Relaxed surfaces of CaBiO3 (P21/c)

Miller indices refer to the conventional cell with roughly a = 5.8 Å, b = 6.0 Å, c = 10.1 Å, beta = 124.6°. A slab's termination, or an adsorbate's site, needn't be the most stable one. Unless it was free, the lattice is the bulk crystal's, which may come from another functional.

A (011) slab (24 Bi, 24 Ca and 72 O atoms), relaxed in r2SCAN with the first 48 atoms held:
120
Lattice="11.4876 0 0 5.6956 10.2641 0 0 0 29.6417" pbc="T T F"
O 10.403 9.613 11.751
O 16.147 9.613 11.751
Bi 5.696 3.214 12.384
Bi 11.439 3.214 12.384
Bi 8.543 8.346 12.384
Bi 14.287 8.346 12.384
O 6.683 7.08 13.017
O 12.427 7.08 13.017
O 2.077 0.112 13.338
O 7.821 0.112 13.338
Ca 8.461 5.137 13.355
Ca 14.205 5.137 13.355
O 4.55 1.681 13.646
O 10.293 1.681 13.646
O 1.812 3.009 13.785
O 7.555 3.009 13.785
Ca 5.565 9.87 13.906
Ca 11.309 9.87 13.906
O 4.925 4.756 14.013
O 10.668 4.756 14.013
O 9.689 7.627 14.236
O 15.433 7.627 14.236
Bi 2.824 1.452 14.821
Bi 8.567 1.452 14.821
Bi 5.671 6.584 14.821
Bi 11.415 6.584 14.821
O 7.397 5.54 15.406
O 13.141 5.54 15.406
O 6.418 8.412 15.629
O 12.162 8.412 15.629
Ca 5.778 3.297 15.736
Ca 11.522 3.297 15.736
O 9.531 10.158 15.856
O 15.275 10.158 15.856
O 1.098 1.223 15.995
O 6.842 1.223 15.995
O 3.57 2.792 16.304
O 9.314 2.792 16.304
Ca 8.626 8.031 16.287
Ca 14.37 8.031 16.287
O 4.659 6.088 16.624
O 10.403 6.088 16.624
Bi 2.8 4.821 17.258
Bi 8.543 4.821 17.258
Bi 5.647 9.953 17.258
Bi 11.391 9.953 17.258
O 6.683 3.555 17.891
O 12.427 3.555 17.891
Bi 2.643 1.944 7.663
Bi 11.631 7.135 7.7
O 12.611 8.945 7.667
O 1.316 0.431 8.176
O 13.165 3.548 8.608
Ca 7.95 8.436 8.623
O 8.114 3.422 8.773
Ca 14.533 8.787 8.768
Ca 10.823 2.945 9.041
O 4.494 5.07 8.954
O 4.036 1.649 9.13
O 10.551 5.246 9.073
O 13.168 6.637 9.105
O 10.341 8.093 9.122
O 5.397 8.396 9.104
Ca 5.876 3.291 9.206
O 7.447 6.406 9.171
O 9.846 0.8 9.283
Bi 11.381 10.004 9.839
Bi 14.228 4.949 9.932
Bi 8.677 4.989 9.929
Bi 5.758 10.189 10.034
Ca 5.663 6.625 10.629
O 13.288 9.327 10.584
O 7.663 9.458 10.59
O 12.199 1.792 10.779
Ca 11.438 6.656 10.92
O 6.323 1.81 10.997
O 9.623 3.39 11.128
Ca 8.597 1.244 11.301
O 6.757 4.62 11.256
O 12.709 4.733 11.337
O 14.952 6.435 11.333
Ca 2.993 1.3 11.389
O 3.848 3.532 11.421
O 9.273 6.252 11.52
O 13.557 6.916 18.122
O 7.494 9.636 18.221
Ca 2.654 1.603 18.253
Ca 8.538 1.659 18.341
O 7.879 6.733 18.308
O 10.121 8.434 18.305
O 16.073 8.548 18.386
O 13.208 9.778 18.514
O 10.812 1.094 18.645
Ca 11.393 6.512 18.722
O 4.936 1.112 18.863
Ca 5.68 6.543 19.013
O 3.679 3.709 19.051
O 9.542 3.84 19.058
Bi 5.585 2.979 19.608
Bi 8.602 8.219 19.709
Bi 14.153 8.179 19.712
Bi 11.449 3.164 19.803
O 7.289 2.103 20.358
Ca 16.955 9.877 20.435
O 1.612 1.254 20.511
O 5.945 4.772 20.537
O 12.489 5.075 20.52
O 9.663 6.531 20.537
O 3.895 6.761 20.471
O 12.279 7.922 20.569
Ca 12.007 10.223 20.601
O 6.849 8.098 20.688
Ca 8.298 4.38 20.873
O 14.717 9.746 20.869
Ca 3.392 4.732 21.018
O 9.666 9.619 21.033
O 4.332 2.473 21.466
Bi 11.199 6.033 21.942
Bi 3.005 0.96 21.979
O 10.219 4.223 21.975

A (21-1) slab (20 Bi, 20 Ca and 60 O atoms), relaxed in r2SCAN with the first 35 atoms held:
100
Lattice="10.2642 0 0 -3.1874 11.2974 0 0 0 26.9119" pbc="T T F"
Ca 8.382 5.144 11.343
O 7.439 8.949 11.37
O 4.448 2.18 11.868
Bi 5.173 4.355 11.918
Bi 3.579 10.004 11.918
O 5.897 6.53 11.968
Ca 1.963 3.567 12.493
O -0.282 11.059 12.466
O 6.98 0.855 12.814
O 1.582 6.313 12.763
Ca -0.029 8.741 12.773
O -1.491 6.826 12.914
O 7.206 3.917 13.057
Bi 8.542 2.257 13.157
Bi 6.949 7.905 13.157
O 9.878 0.596 13.257
O 5.124 8.984 13.4
O -0.159 3.658 13.5
Ca 3.661 7.069 13.541
O 2.051 9.497 13.551
Ca 4.857 0.947 13.821
O 3.915 4.752 13.848
O -2.264 9.28 14.346
Bi 1.648 0.158 14.396
O 2.372 2.333 14.446
Bi 0.054 5.807 14.396
O 6.458 6.862 14.944
Ca 5.515 10.667 14.971
O 8.321 2.116 15.241
Ca 6.711 4.544 15.251
O 0.268 7.956 15.292
O 5.248 2.629 15.392
O 0.494 11.017 15.535
Bi 3.424 3.708 15.635
Bi 1.83 9.357 15.635
O -0.237 8.198 7.817
Ca 2.001 1.044 7.894
O 7.181 0.974 8.019
O 1.473 3.246 8.04
Ca -0.092 5.905 8.132
Bi 6.86 4.857 8.228
O 3.942 9.118 8.345
O 8.983 3.929 8.372
Bi 5.204 10.727 8.373
O 5.026 5.786 8.502
O 6.788 9.325 8.506
Ca 3.374 4.277 8.724
O 2.02 6.446 8.711
O -0.119 0.903 8.771
O 3.849 1.861 8.948
Ca 1.771 8.98 8.851
O 8 6.404 9.256
Bi -1.592 8.572 9.358
Bi 0.04 2.892 9.503
O -0.898 10.722 9.539
Ca 5.247 7.646 9.663
Ca 6.687 1.6 10.148
O 6.513 3.917 10.071
O 2.028 10.914 10.43
O 0.301 4.861 10.507
O 5.043 10.883 10.45
O 0.333 7.995 10.615
Bi 3.468 0.777 10.668
Bi 1.795 6.42 10.731
O 1.492 1.95 10.88
O 3.161 4.803 10.915
O 8.817 2.514 11.036
O 3.301 7.874 11.049
Ca -3.029 11.229 11.043
O 3.37 7.749 15.739
O 1.647 4.845 15.839
Ca 0.234 2.888 16.048
O 3.355 10.952 15.979
O -1.421 5.212 16.105
Ca -1.861 8.016 16.288
O 0.417 0.511 16.35
O 4.5 5.197 16.828
Bi 6.807 1.655 16.907
Bi 5.213 7.291 16.867
O 5.81 9.315 16.861
O 2.955 2.692 17.292
Ca 3.343 0.498 17.646
O 6.946 3.655 17.575
O 7.005 6.764 17.741
Ca 2.246 6.05 17.794
O -1.29 9.647 17.877
O 1.577 9.555 17.936
O 8.213 0.631 18.082
Ca 3.844 9.91 18.147
O -0.049 3.589 18.174
Bi 8.554 5.11 18.164
O 0.051 6.882 18.221
Bi 7.126 11.025 18.232
O 5.334 1.379 18.321
O 3.961 7.615 18.455
Ca 4.663 3.601 18.575
O 1.575 1.12 19.106
Bi 0.077 8.705 19.127
O 2.698 4.39 19.431
Bi 1.147 3.084 19.797

A (010) slab (8 Bi, 8 Ca and 24 O atoms), relaxed in r2SCAN with the first 16 atoms held:
40
Lattice="5.7438 0 0 -0.0483 8.3169 0 0 0 26.5536" pbc="T T F"
O 3.619 1.955 11.356
Ca 5.613 6.285 11.433
Bi 2.872 0 11.773
Bi 2.848 4.158 11.773
Ca 0.082 2.032 12.113
O 2.077 6.362 12.19
O 4.55 7.814 12.859
O 4.708 4.814 13.029
O 1.86 0.655 13.525
O 1.702 3.656 13.695
O 4.973 2.204 14.364
Ca 2.93 6.19 14.441
Bi 0 0 14.781
Bi -0.024 4.158 14.781
Ca 2.765 2.127 15.12
O 0.723 6.113 15.197
O 2.023 4.006 7.914
O 2.28 0.207 8.042
O 5.332 2.203 8.401
Ca 2.906 6.311 8.609
Bi 0.329 0.067 8.67
Ca 3.114 2.17 8.887
Bi 0.261 4.111 8.877
O 0.72 6.169 9.188
O 4.136 4.567 9.636
O 3.919 7.514 10.227
O 1.012 0.42 10.69
O 0.93 3.638 10.754
O 3.778 7.796 15.799
O 3.86 4.579 15.864
O 1.071 3.356 16.326
O 1.288 0.408 16.918
O 3.616 2.01 17.366
Ca 0.218 6.329 17.667
Bi 3.108 8.269 17.677
Ca 0.059 2.153 17.945
Bi 3.177 4.226 17.884
O 2.436 6.361 18.153
O 5.128 4.365 18.512
O 4.871 8.165 18.639

A (11-1) slab (12 Bi, 12 Ca and 36 O atoms), relaxed in r2SCAN with the first 26 atoms held:
60
Lattice="8.3169 0 0 -0.0333 8.317 0 0 0 27.7579" pbc="T T F"
Ca 2.047 2.152 11.635
O 8.102 0.528 11.721
O 4.902 4.839 11.664
O 8.116 3.53 11.94
O 4.915 7.841 11.883
Ca 2.653 6.217 11.969
Ca 6.681 6.313 12.105
O 0.581 6.145 13.043
O 2.576 0.688 13.398
O 2.344 3.689 13.383
O 5.359 1.989 13.618
Bi 0.383 0.035 13.879
Bi 4.542 0.035 13.879
Bi 0.367 4.193 13.879
Bi 4.525 4.193 13.879
O 3.691 6.398 14.139
O 6.706 4.698 14.375
O 6.474 7.699 14.36
O 0.152 2.242 14.715
Ca 2.37 2.074 15.653
Ca 6.398 2.17 15.789
O 0.935 4.857 15.818
O 4.135 0.546 15.875
O 0.948 7.858 16.037
O 4.149 3.547 16.094
Ca 7.003 6.235 16.123
O 0.322 4.811 7.908
O 0.515 7.691 7.876
Ca 6.853 6.411 8.115
Ca 2.122 6.167 8.38
O 4.498 6.366 8.722
O 6.535 0.225 9.339
O 0.951 2.112 9.599
O 6.531 3.417 9.624
Bi 0.263 0.13 9.726
Bi 4.393 0.062 9.735
Bi 4.435 4.034 9.76
Bi 0.139 4.113 9.804
O 7.787 6.151 10.176
O 2.131 4.651 10.294
O 2.159 7.749 10.293
O 4.145 2.158 10.79
Ca 6.347 2.024 11.556
Ca 2.704 6.363 16.202
O 4.905 6.228 16.968
O 6.891 0.637 17.465
O 6.919 3.735 17.464
O 1.264 2.235 17.582
Bi 4.691 0.007 18.023
Bi 0.595 4.274 17.954
Bi 4.616 4.353 17.998
Bi 0.471 8.257 18.032
O 2.519 4.97 18.134
O 8.099 6.274 18.159
O 2.516 8.162 18.419
O 4.553 2.021 19.036
Ca 6.928 2.219 19.378
Ca 2.198 1.975 19.643
O 0.411 3.575 19.85
O 0.219 0.696 19.882

A (10-2) slab (12 Bi, 12 Ca and 36 O atoms), relaxed in r2SCAN with the first 22 atoms held:
60
Lattice="6.015 0 0 0 10.1351 0 0 0 29.1603" pbc="T T F"
Bi 0 3.283 12.223
Bi 3.007 8.35 12.223
O 5.598 1.034 12.85
O 3.424 6.101 12.85
Ca 3.347 1.662 13.452
O 1.922 3.525 13.451
Ca 5.675 6.73 13.452
O 1.086 8.593 13.451
O 4.759 3.808 14.124
O 4.263 8.875 14.124
Bi 3.007 4.924 14.58
Bi 0 9.991 14.58
O 1.752 0.972 15.036
O 1.256 6.04 15.036
O 4.929 1.255 15.709
Ca 0.34 3.118 15.708
O 4.093 6.323 15.709
Ca 2.668 8.185 15.708
O 2.591 3.747 16.31
O 0.417 8.814 16.31
Bi 3.007 1.498 16.937
Bi 0 6.565 16.937
Bi 5.446 0.062 7.968
O 4.027 2.135 8.148
O 5.204 8.049 8.284
Ca 2.923 7.208 8.536
O 1.156 5.619 8.722
O 1.306 0.312 8.936
Ca 5.496 3.746 8.981
O 4.222 5.638 9.419
O 4.461 0.088 9.798
Bi 2.909 1.572 9.838
Bi 5.942 6.764 9.903
O 1.34 2.956 10.154
O 1.751 7.826 10.348
O 4.123 3.029 10.886
Ca 2.632 4.858 10.945
Ca 0.337 9.848 11.147
O 5.097 7.92 11.386
O 0.372 5.421 11.547
O 2.447 0.599 11.637
O 5.454 4.181 17.524
O 3.379 9.494 17.613
O 2.09 6.996 17.775
Ca 3.344 5.067 18.013
Ca 5.639 10.058 18.215
O 1.116 1.751 18.274
O 4.759 7.089 18.812
O 4.348 1.824 19.006
Bi 5.917 3.208 19.323
Bi 2.934 8.151 19.257
O 1.453 4.692 19.362
O 1.214 9.277 19.741
Ca 2.489 1.034 20.179
O 4.313 4.469 20.225
O 4.164 9.297 20.439
Ca 5.931 7.708 20.624
O 2.196 6.866 20.876
O 1.02 2.645 21.013
Bi 2.438 4.718 21.192

A (21-2) slab (16 Bi, 16 Ca and 48 O atoms), relaxed in r2SCAN with the first 36 atoms held:
80
Lattice="8.3171 0 0 0.0333 13.3308 0 0 0 25.5094" pbc="T T F"
O 0.563 6.189 10.89
O 2 0.295 10.954
O 2.275 10.328 11.027
O 3.564 6.096 11.09
Ca 2.098 7.93 11.227
O 4.738 12.1 11.25
O 7.739 12.314 11.304
Bi 0.05 0.998 11.459
Bi 4.209 0.998 11.459
O 0.711 3.013 11.614
O 3.713 3.227 11.668
Ca 6.353 7.397 11.69
O 4.886 9.231 11.828
O 6.176 4.999 11.891
O 6.417 1.701 11.963
O 7.888 9.138 12.028
Ca 2.211 11.962 12.693
Bi 0.067 4.949 12.755
Bi 4.225 4.949 12.755
Ca 6.273 11.268 12.816
O 0.563 0.761 13.482
O 2.034 8.198 13.546
O 2.275 4.9 13.618
O 3.564 0.668 13.682
Ca 2.098 2.502 13.819
O 4.738 6.672 13.842
O 7.739 6.886 13.896
Bi 0.083 8.901 14.05
Bi 4.242 8.901 14.05
O 0.745 10.916 14.205
Ca 6.353 1.969 14.282
O 3.746 11.13 14.259
O 4.886 3.803 14.419
O 6.209 12.902 14.483
O 7.888 3.71 14.619
O 6.45 9.604 14.555
Bi 8.237 2.401 7.748
Ca 2.202 9.77 7.987
O 1.828 2.075 8.246
O 2.222 6.037 8.434
O 3.855 11.362 8.44
O 0.849 11.506 8.597
Ca 2.54 13.289 8.784
O 8.062 4.1 8.913
Bi 0.064 6.391 8.878
O 4.501 4.26 8.97
Bi 4.234 6.279 9.076
O 3.644 8.53 9.241
O 0.694 8.655 9.274
Ca 6.141 12.777 9.267
O 4.53 1.023 9.371
O 7.54 1.255 9.387
O 6.233 6.86 9.443
O 6.428 10.484 9.55
Ca 2.291 3.778 9.794
Ca 6.144 3.382 10.208
Bi 4.357 10.297 10.161
Bi 0.12 10.439 10.226
Ca 2.112 6.549 15.358
Bi 0.261 12.914 15.413
Bi 4.267 12.866 15.366
Ca 6.609 6.204 15.876
O 2.112 3.017 16.087
O 0.426 8.763 16.06
O 2.297 12.716 16.117
O 4.939 1.341 16.277
O 3.369 8.6 16.282
Ca 2.007 10.408 16.274
O 7.9 1.453 16.466
Bi 4.32 3.566 16.522
Bi 0.14 3.567 16.553
O 0.499 5.578 16.639
O 4.021 5.835 16.631
Ca 6.669 9.996 16.75
O 5.024 11.792 16.985
O 6.459 3.999 17.112
O 8.013 11.804 17.142
O 6.037 7.891 17.346
Ca 6.386 0.117 17.591
Bi 4.14 7.492 17.874

A (21-2) slab (16 Bi, 16 Ca and 48 O atoms), relaxed in r2SCAN with the first 36 atoms held:
80
Lattice="8.3171 0 0 0.0333 13.3308 0 0 0 25.5094" pbc="T T F"
O 0.563 6.189 10.89
O 2 0.295 10.954
O 2.275 10.328 11.027
O 3.564 6.096 11.09
Ca 2.098 7.93 11.227
O 4.738 12.1 11.25
O 7.739 12.314 11.304
Bi 0.05 0.998 11.459
Bi 4.209 0.998 11.459
O 0.711 3.013 11.614
O 3.713 3.227 11.668
Ca 6.353 7.397 11.69
O 4.886 9.231 11.828
O 6.176 4.999 11.891
O 6.417 1.701 11.963
O 7.888 9.138 12.028
Ca 2.211 11.962 12.693
Bi 0.067 4.949 12.755
Bi 4.225 4.949 12.755
Ca 6.273 11.268 12.816
O 0.563 0.761 13.482
O 2.034 8.198 13.546
O 2.275 4.9 13.618
O 3.564 0.668 13.682
Ca 2.098 2.502 13.819
O 4.738 6.672 13.842
O 7.739 6.886 13.896
Bi 0.083 8.901 14.05
Bi 4.242 8.901 14.05
O 0.745 10.916 14.205
Ca 6.353 1.969 14.282
O 3.746 11.13 14.259
O 4.886 3.803 14.419
O 6.209 12.902 14.483
O 7.888 3.71 14.619
O 6.45 9.604 14.555
Bi 8.253 2.393 7.739
Ca 2.18 9.757 7.944
O 1.844 2.057 8.234
O 2.296 5.987 8.429
O 3.8 11.309 8.432
O 0.843 11.488 8.517
Ca 2.524 13.258 8.784
O 8.109 4.089 8.912
O 4.563 4.336 8.937
Bi 0.097 6.406 8.868
Bi 4.229 6.318 9.13
O 3.626 8.442 9.217
O 0.717 8.601 9.228
Ca 6.154 12.78 9.293
O 4.529 1.022 9.366
O 7.544 1.265 9.382
O 6.175 6.93 9.431
O 6.364 10.475 9.507
Ca 2.301 3.748 9.777
Ca 6.178 3.377 10.21
Bi 4.336 10.296 10.165
Bi 0.096 10.429 10.181
Ca 2.112 6.554 15.36
Bi 0.257 12.911 15.407
Bi 4.265 12.868 15.367
Ca 6.625 6.214 15.887
O 2.113 3.012 16.086
O 0.427 8.757 16.059
O 2.291 12.715 16.119
O 4.938 1.345 16.277
O 3.372 8.601 16.281
Ca 2.005 10.407 16.273
O 7.894 1.454 16.462
Bi 4.324 3.569 16.522
Bi 0.143 3.565 16.552
O 0.505 5.575 16.641
O 4.025 5.838 16.632
Ca 6.662 10 16.747
O 5.021 11.795 16.989
O 6.463 4.005 17.114
O 8.008 11.806 17.138
O 6.038 7.896 17.355
Ca 6.385 0.119 17.59
Bi 4.139 7.494 17.875

A (110) slab (12 Bi, 12 Ca and 36 O atoms), relaxed in r2SCAN with the first 24 atoms held:
60
Lattice="8.3169 0 0 3.9334 9.2811 0 0 0 26.1553" pbc="T T F"
O 8.116 0.306 11.2
O 6.509 6.393 11.233
Bi 4.317 5.594 11.37
Bi 8.475 5.594 11.37
O 4.902 1.6 11.54
O 2.124 4.794 11.508
O 9.292 7.457 12.011
Ca 2.653 2.696 12.429
Ca 6.681 2.721 12.593
O 6.277 9.083 12.562
O 4.915 4.187 13.079
O 4.086 7.193 13.106
Bi 0.367 0.031 13.231
Bi 4.525 0.031 13.231
O 8.898 2.151 13.357
O 8.069 5.157 13.384
O 6.706 0.261 13.901
Ca 6.303 6.623 13.869
Ca 10.331 6.648 14.034
O 3.691 1.886 14.451
O 8.082 7.743 14.923
O 2.543 4.55 14.955
Bi 4.509 3.75 15.093
Bi 8.667 3.75 15.093
Bi 4.218 7.556 7.685
Bi 8.25 7.49 7.778
O 10.395 7.76 7.876
O 8.718 3.301 8.162
O 6.236 6.647 8.207
O 0.954 0.139 8.459
Ca 6.727 4.548 8.843
O 6.542 1.439 9.096
Ca 2.184 4.376 9.113
O 8.804 5.941 9.28
O 8.069 8.763 9.416
Bi 4.43 1.814 9.477
Bi 8.516 1.808 9.521
O 4.508 4.071 9.516
O 3.889 7.057 9.74
Ca 10.338 8.41 10.121
O 2.146 2.133 10.231
Ca 5.976 8.384 10.298
O 7.705 3.631 10.783
O 5.145 8.713 15.138
O 6.514 2.965 15.228
O 5.23 5.77 15.669
O 10.6 7.443 16.234
Ca 6.7 0.88 16.3
Ca 2.428 0.986 16.568
O 9.49 2.781 16.795
Bi 8.46 7.543 16.901
Bi 4.386 7.576 16.863
O 4.356 3.418 17.115
O 4.702 0.225 17.262
O 8.498 5.537 17.302
Ca 2.417 4.663 17.425
O 0.176 0.156 17.542
O 6.459 7.504 17.551
Ca 6.028 5.071 17.698
O 4.056 6.107 18.234

A (10-4) slab (20 Bi, 20 Ca and 60 O atoms), relaxed in r2SCAN with the first 34 atoms held:
100
Lattice="6.015 0 0 0 19.1771 0 0 0 27.4752" pbc="T T F"
O 4.929 8.774 11.542
O 4.093 18.362 11.542
O 3.424 2.763 11.652
O 5.598 12.351 11.652
Ca 5.675 3.606 11.867
Ca 3.347 13.195 11.867
Bi 0 0 12.492
Bi 3.007 9.589 12.492
Ca 2.668 5.982 13.117
Ca 0.34 15.571 13.117
O 0.417 6.826 13.332
O 2.591 16.414 13.332
O 1.922 0.815 13.442
O 1.086 10.403 13.442
O 1.256 3.784 13.586
O 1.752 13.372 13.586
Bi 3.007 2.588 13.738
Bi 0 12.176 13.738
O 4.759 1.392 13.889
O 4.263 10.98 13.889
O 4.093 4.361 14.033
O 4.929 13.949 14.033
O 3.424 7.938 14.143
O 5.598 17.527 14.143
Ca 5.675 8.782 14.358
Ca 3.347 18.37 14.358
Bi 0 5.176 14.983
Bi 3.007 14.764 14.983
Ca 0.34 1.569 15.608
Ca 2.668 11.158 15.608
O 2.591 2.413 15.823
O 0.417 12.001 15.823
O 1.922 5.99 15.933
O 1.086 15.579 15.933
Bi 3.025 18.459 7.671
Ca 2.568 14.805 8.395
O 0.435 15.566 8.431
O 1.451 12.745 8.479
Ca 0.576 5.291 8.573
O 1.343 19.086 8.643
O 2.753 5.934 8.677
O 1.813 9.726 8.669
Bi 0.03 1.864 8.755
O 4.272 0.409 8.868
O 4.604 10.19 8.896
Bi 2.973 11.364 8.915
O 1.906 3.173 8.975
O 4.061 13.214 9.013
O 3.437 16.87 8.958
O 5.596 7.091 9.297
Ca 3.409 8.096 9.278
O 5.005 3.773 9.371
Ca 5.792 17.378 9.518
Bi 5.999 13.912 9.754
Bi 3.142 4.469 10.047
Ca 0.284 10.321 10.376
Ca 2.651 0.821 10.626
O 0.335 1.571 10.79
O 2.072 14.844 10.812
O 1.255 5.179 11.01
O 2.534 11.307 10.957
O 1.878 8.087 11.169
O 4.889 15.581 11.24
O 1.305 17.768 11.189
Bi 0.061 7.039 11.267
Bi 3.05 16.596 11.287
O 4.301 5.612 11.466
O 1.294 9.152 16.009
Bi 3.068 7.725 16.208
Bi 0.042 17.345 16.188
O 1.882 18.36 16.235
O 4.885 6.677 16.307
O 4.313 16.174 16.287
O 5.541 3.457 16.518
O 4.262 9.585 16.466
O 3.343 13.193 16.686
O 5.08 19.097 16.663
Ca 5.659 13.944 16.849
Ca 3.292 4.443 17.099
Bi 0.135 10.295 17.429
Bi 2.991 0.852 17.722
Ca 2.784 16.563 17.958
O 1.998 10.991 18.104
Ca 0.402 6.668 18.198
O 2.588 7.673 18.178
O 1.054 1.55 18.462
O 4.914 11.591 18.5
O 0.429 17.071 18.517
Bi 5.98 3.4 18.56
O 1.596 4.574 18.58
O 1.265 14.355 18.608
Bi 3.037 12.9 18.72
O 4.821 5.038 18.806
O 5.761 8.83 18.798
O 4.35 14.855 18.832
Ca 3.583 9.473 18.902
O 4.458 2.019 18.997
O 3.442 18.375 19.044
Ca 5.576 19.136 19.08
Bi 0.017 15.482 19.804

A (12-1) slab (16 Bi, 16 Ca and 48 O atoms), relaxed in r2SCAN with the first 32 atoms held:
80
Lattice="8.3171 0 0 0.0667 12.9669 0 0 0 25.4375" pbc="T T F"
O 6.176 9.698 10.803
O 4.853 5.169 10.879
O 7.854 5.215 11.095
Ca 2.065 3.768 11.179
O 7.739 12.41 11.276
O 4.738 12.207 11.361
Bi 0.067 10.177 11.524
Bi 4.225 10.177 11.524
O 3.713 8.147 11.687
O 0.711 7.943 11.772
Ca 6.319 3.619 11.869
O 0.529 2.172 11.953
O 3.531 2.218 12.169
O 2.275 10.655 12.245
Ca 2.211 12.962 12.599
O 6.417 7.102 12.839
O 2 5.373 12.874
Bi 0.05 6.237 12.856
Bi 4.209 6.237 12.856
Ca 6.273 12.48 13.114
O 6.142 1.82 13.468
O 4.886 10.257 13.544
Ca 2.098 8.856 13.844
O 7.888 10.303 13.759
O 7.706 4.532 13.941
O 4.705 4.328 14.026
Bi 0.033 2.298 14.188
Bi 4.192 2.298 14.188
O 0.678 0.065 14.436
O 3.679 0.268 14.351
Ca 6.353 8.707 14.533
O 0.563 7.26 14.617
Bi 4.238 8.955 7.597
Bi 8.147 8.968 7.63
O 6.159 9.924 7.723
O 2.042 9.135 7.819
Ca 6.432 2.095 8.113
O 6.227 4.305 8.358
O 7.902 0.226 8.453
O 4.779 0.33 8.483
Ca 1.997 11.473 8.682
Bi 4.2 4.962 8.855
Bi 8.334 5.1 8.902
O 4.445 7.349 8.903
O 7.979 7.432 9.036
O 0.293 2.914 9.203
O 0.166 10.358 9.249
Ca 6.328 11.56 9.217
O 3.754 10.254 9.446
O 3.523 2.908 9.457
O 2.066 5.513 9.695
Ca 2.152 7.733 9.902
Bi 0.066 1.121 10.223
Bi 4.163 1.134 10.239
O 2.12 0.258 10.256
O 6.196 1.841 10.409
Ca 6.165 7.387 10.469
O 3.665 7.423 14.829
O 2.248 2.692 14.898
O 2.146 10.614 15.313
Ca 2.24 4.976 15.391
Bi 0.086 11.303 15.492
Bi 4.239 11.416 15.459
O 6.342 12.127 15.461
Ca 6.128 4.583 15.904
O 4.973 2.403 16.096
O 6.367 7.02 16.239
O 8.074 2.108 16.336
O 7.875 9.407 16.379
Ca 1.858 0.938 16.462
O 4.508 9.682 16.505
O 4.031 5.323 16.748
Bi 0.107 7.363 16.663
O 0.392 5.391 16.845
Ca 6.34 0.932 16.908
Bi 4.167 7.37 16.886
O 3.599 12.378 17.163
O 0.596 12.103 17.296
O 1.924 8.071 17.431
Ca 2.286 10.381 17.588

A (21-1) slab (20 Bi, 20 Ca and 60 O atoms), relaxed in r2SCAN with the first 36 atoms held:
100
Lattice="10.2642 0 0 -3.1874 11.2974 0 0 0 27.4098" pbc="T T F"
O 5.097 6.081 11.47
O -0.187 0.755 11.57
Ca 3.634 4.166 11.611
O 2.024 6.594 11.621
O 3.888 1.848 11.918
Ca 1.642 9.341 11.891
O 7.973 6.377 12.416
Bi 0.027 2.903 12.466
Bi -1.567 8.552 12.466
O -0.842 10.727 12.516
O 6.431 3.958 13.014
Ca 5.488 7.764 13.041
Ca 6.684 1.641 13.321
O 5.107 10.51 13.311
O 0.241 5.052 13.361
O 2.034 11.023 13.462
O 0.467 8.114 13.605
Bi 3.397 0.805 13.705
Bi 1.803 6.454 13.705
O 3.139 4.793 13.805
O 1.572 1.884 13.948
O 3.365 7.855 14.048
O 8.763 2.397 14.099
Ca -3.078 11.266 14.089
Ca 8.382 5.144 14.369
O 7.439 8.949 14.396
O 4.448 2.18 14.894
Bi 5.173 4.355 14.944
Bi 3.579 10.004 14.944
O 5.897 6.53 14.994
Ca 1.963 3.567 15.519
O -0.282 11.059 15.492
O 6.98 0.855 15.839
O 1.582 6.313 15.789
Ca -0.029 8.741 15.799
O -1.491 6.826 15.939
O -2.231 8.78 7.64
Bi -3.021 10.982 7.781
O 6.622 1.195 8.449
Ca 5.235 4.919 8.499
Bi -0.292 9.048 8.501
Bi 1.541 3.483 8.614
O 4.934 7.201 8.602
O 0.181 1.69 8.651
O -0.207 4.557 8.732
Ca 3.351 10.083 8.778
O -1.365 10.791 9.035
O 3.577 2.154 9.081
O 2.089 8.148 9.05
O 5.692 10.316 9.117
Ca 8.511 2.765 9.166
O 3.194 5.118 9.436
O 7.258 5.606 9.392
Ca 6.949 7.897 9.365
Bi 5.253 1.422 9.964
Bi 3.487 7.076 10.041
O 1.504 10.723 10.023
O 5.758 3.492 10.243
O -0.821 8.01 10.248
Ca 2.034 0.962 10.637
Ca -0.133 5.753 10.595
O 1.497 3.337 10.786
O 3.884 9.051 11.015
O 7.108 0.902 11.173
O 8.711 3.851 11.164
Bi 5.415 10.645 11.243
Bi 6.928 4.945 11.297
O 6.717 8.983 11.452
O 7.18 3.957 16.031
Bi 8.503 2.319 16.122
Bi 6.93 7.973 16.144
O 10.018 0.686 16.224
O -0.259 3.915 16.225
O 5.194 9.091 16.423
Ca 3.594 7.127 16.502
O 2.17 9.202 16.563
O 3.865 4.805 16.785
Ca 5.028 0.93 17.121
O -2.028 9.329 17.175
Bi 1.703 0.132 17.348
Bi 0.034 5.755 17.346
O 2.215 2.146 17.393
O 0.322 7.694 17.971
Ca 5.384 11.067 17.952
O 8.45 2.27 18.165
O 5.314 2.756 18.236
O 6.593 7.245 18.154
O 0.239 10.789 18.268
Ca 6.999 4.232 18.374
O 1.369 4.68 18.415
O 3.299 10.923 18.565
Ca 0.338 2.675 18.689
Bi 3.676 3.892 18.681
O 3.527 7.546 18.719
Bi 1.989 9.353 18.7
O -1.437 5.581 18.786
O 0.421 0.342 18.937
Ca -1.609 7.878 18.948
O 5.243 5.214 19.653
Bi 5.212 7.233 19.766

A (10-1) slab (8 Bi, 8 Ca and 24 O atoms), relaxed in r2SCAN with the first 16 atoms held:
40
Lattice="6.015 0 0 0 8.3171 0 0 0 25.9335" pbc="T T F"
O 3.424 2 10.773
Ca 0.34 6.24 11.437
Bi 3.007 0.05 11.531
Bi 3.007 4.209 11.531
Ca 5.675 2.177 11.625
O 2.591 6.417 12.289
O 1.256 0.711 12.539
O 1.086 3.713 12.68
O 4.093 0.563 13.254
O 4.263 3.564 13.394
O 5.598 6.176 13.645
Ca 2.668 2.098 14.308
Bi 0 0.067 14.403
Bi 0 4.225 14.403
Ca 3.347 6.353 14.497
O 0.417 2.275 15.161
O 3.702 0.19 7.847
O 3.841 3.828 8.073
O 5.336 6.151 8.109
Ca 2.997 6.345 8.444
Bi 5.631 8.292 8.55
Ca 2.638 1.98 8.654
Bi 5.686 4.214 8.812
O 0.313 2.243 9.145
O 1.54 4.848 9.486
O 1.852 7.796 9.922
O 4.911 7.875 10.548
O 5.073 4.489 10.746
O 2.066 8.103 15.187
O 1.903 4.718 15.385
O 4.86 4.796 16.011
O 4.548 7.745 16.447
O 3.32 2.032 16.789
Bi 2.678 0.061 17.122
Ca 5.645 2.295 17.279
Bi 2.624 4.3 17.383
Ca 6.004 6.247 17.49
O 2.329 6.442 17.825
O 0.833 0.447 17.861
O 0.694 4.086 18.086
